Relaxed point defects in BSb (P63mc)

Each is one defect in a periodic cell, named by the atoms that it adds and removes. Nearby atoms may have rearranged, and its site needn't be the most stable one. Unless it was free, the lattice is the bulk crystal's, which may come from another functional.

One interstitial H atom (B24HSb24, charge +1), loosely relaxed in r2SCAN:
49
Lattice="7.3885 0 -6.1021 -3.6942 6.3986 -6.1021 3.6942 6.3986 6.1021" pbc="T T T"
B 3.711 4.271 -9.146
Sb 3.709 4.264 -6.87
Sb 1.83 7.474 -6.864
Sb 5.539 7.467 -6.843
H 6.296 2.288 -6.145
B -1.851 5.333 -6.086
B 1.862 5.337 -6.097
B 5.558 5.328 -6.087
B 3.688 8.536 -6.089
B 7.383 8.528 -6.092
B 5.567 11.686 -6.057
Sb 3.699 2.136 -3.813
Sb -1.84 5.342 -3.806
Sb 1.856 5.342 -3.817
Sb 5.548 5.332 -3.808
Sb 0.004 8.532 -3.808
Sb 3.696 8.54 -3.81
Sb 7.374 8.546 -3.82
Sb 5.549 11.738 -3.786
Sb 7.434 2.153 -3.74
B 5.559 1.08 -3.052
B 3.702 4.269 -3.051
B 1.85 1.068 -3.05
B 0.015 4.278 -3.042
B 7.406 4.289 -3.026
B -1.819 7.462 -3.014
B 1.859 7.473 -3.049
B 5.541 7.468 -3.047
B 0.014 10.663 -3.042
B 3.704 10.671 -3.037
Sb 9.017 7.298 -0.854
Sb 1.833 1.053 -0.776
Sb 3.707 4.269 -0.767
Sb 7.376 4.269 -0.753
Sb 0.066 4.372 -0.765
Sb 1.856 7.503 -0.767
Sb 5.486 7.467 -0.765
Sb 0.015 10.652 -0.762
Sb 3.703 10.684 -0.755
B 3.667 2.136 0.01
B 5.54 5.337 0.017
B 1.901 5.387 0.006
B 7.336 8.522 0.006
B 3.671 8.56 0.026
B 0.134 2.277 0.101
Sb 1.865 5.324 2.279
Sb 5.546 5.333 2.297
Sb 3.697 8.547 2.306
B 1.839 7.462 3.028

One interstitial H atom (B24HSb24, charge -1), loosely relaxed in r2SCAN:
49
Lattice="7.3885 0 -6.1021 -3.6942 6.3986 -6.1021 3.6942 6.3986 6.1021" pbc="T T T"
B 5.527 7.42 -9.155
Sb 3.688 4.22 -6.908
Sb 5.535 7.419 -6.875
Sb 1.85 7.434 -6.805
B 7.377 2.08 -6.115
B 1.837 5.278 -6.134
B 5.535 5.282 -6.122
B -0.021 8.484 -6.079
B 3.705 8.493 -6.082
B 5.549 11.643 -6.123
Sb 3.643 2.16 -3.834
Sb 7.429 2.165 -3.836
Sb -1.863 5.283 -3.827
Sb 1.809 5.348 -3.847
Sb 5.536 5.289 -3.835
Sb -0.033 8.51 -3.813
Sb 3.701 8.493 -3.821
Sb 7.397 8.478 -3.833
Sb 5.554 11.727 -3.837
B 0.006 4.24 -3.068
B 3.624 4.298 -3.082
B 7.465 4.301 -3.096
B 5.547 7.418 -3.062
B 1.825 7.453 -3.076
B 0.024 10.638 -3.067
B 3.721 10.607 -3.087
B 7.379 10.59 -3.091
B 5.536 1.876 -2.729
H 5.537 2.986 -2.222
Sb 1.841 1.022 -0.781
Sb 0.002 4.222 -0.78
Sb 3.692 4.217 -0.796
Sb 7.407 4.222 -0.801
Sb 1.844 7.423 -0.795
Sb 5.55 7.427 -0.781
Sb 9.235 7.4 -0.777
Sb 0.007 10.618 -0.786
Sb 3.696 10.621 -0.805
B 1.855 5.294 -0.022
B 5.547 5.284 -0.036
B 0.001 8.48 -0.016
B 3.692 8.487 -0.018
B 7.395 8.49 -0.01
B 1.85 11.681 -0.013
Sb 1.897 5.34 2.258
Sb 5.567 5.278 2.252
Sb 3.694 8.505 2.272
B 1.868 7.448 3.037
B 5.542 7.415 3.033

One interstitial H atom (B24HSb24, atomic moments summing to 0.5 μB), relaxed in r2SCAN:
49
Lattice="7.3885 0 -6.1021 -3.6942 6.3986 -6.1021 3.6942 6.3986 6.1021" pbc="T T T"
B 3.692 4.289 -9.14
Sb 3.708 4.289 -6.858
Sb 1.869 7.476 -6.866
Sb 5.548 7.477 -6.844
H 6.685 1.744 -6.377
B 3.603 2.178 -6.068
B 1.855 5.346 -6.096
B 5.562 5.341 -6.071
B -1.851 5.355 -6.083
B 0.051 8.54 -6.082
B 3.691 8.508 -6.085
B 7.372 8.565 -6.102
B 5.507 11.671 -6.071
Sb 3.696 2.149 -3.8
Sb 7.439 2.167 -3.766
Sb 5.547 5.346 -3.788
Sb -1.85 5.352 -3.799
Sb 1.852 5.358 -3.809
Sb 0.012 8.549 -3.795
Sb 3.689 8.55 -3.807
Sb 7.357 8.565 -3.834
Sb 5.533 11.754 -3.803
B 5.566 1.092 -3.062
B 9.189 7.463 -3.099
B 1.854 1.093 -3.021
B 0.009 4.294 -3.034
B 3.698 4.282 -3.038
B 7.4 4.285 -3.01
B -1.824 7.476 -3.011
B 1.859 7.49 -3.024
B 5.532 7.487 -3.03
B 3.692 10.686 -3.031
Sb 8.749 7.217 -0.945
Sb 0.046 4.335 -0.757
Sb 3.701 4.277 -0.753
Sb -0.008 10.698 -0.766
Sb 1.919 1.094 -0.741
Sb 7.354 4.236 -0.738
Sb 1.839 7.509 -0.742
Sb 5.467 7.506 -0.742
Sb 3.694 10.688 -0.743
B 1.872 5.382 -0.006
B 5.531 5.361 0.019
B 3.642 8.573 0.047
B 0.281 2.31 0.122
Sb 1.842 5.335 2.264
Sb 5.538 5.362 2.301
Sb 3.68 8.553 2.337
B 3.698 4.293 3.058
